Relaxed crystal structures

ZrTiSi2 (Pmn21), relaxed in r2SCAN:
{"group": "Pmn2_1", "cell": {"a": 3.713, "b": 6.755, "c": 5.173}, "sites": [["Zr", "2a", 0, 0.076, 0], ["Ti", "2a", 0, 0.5744, 0.2479], ["Si", "2a", 0, 0.2224, 0.5145], ["Si", "2a", 0, 0.6907, 0.7339]]}

ZrTiZn2 (P4/mmm), relaxed in r2SCAN:
{"group": "P4/mmm", "cell": {"a": 3.214, "c": 6.481}, "sites": [["Zr", "1a", 0, 0, 0], ["Ti", "1b", 0, 0, 0.5], ["Zn", "2h", 0.5, 0.5, 0.2748]]}

Zr6Ti4Al3Sb3 (P-62m), relaxed in r2SCAN:
{"group": "P-62m", "cell": {"a": 8.17, "c": 5.502}, "sites": [["Zr", "3f", 0.2474, 0, 0], ["Zr", "3g", 0.7607, 0, 0.5], ["Ti", "4h", "1/3", "2/3", 0.238], ["Al", "3f", 0.6035, 0, 0], ["Sb", "3g", 0.4063, 0, 0.5]]}
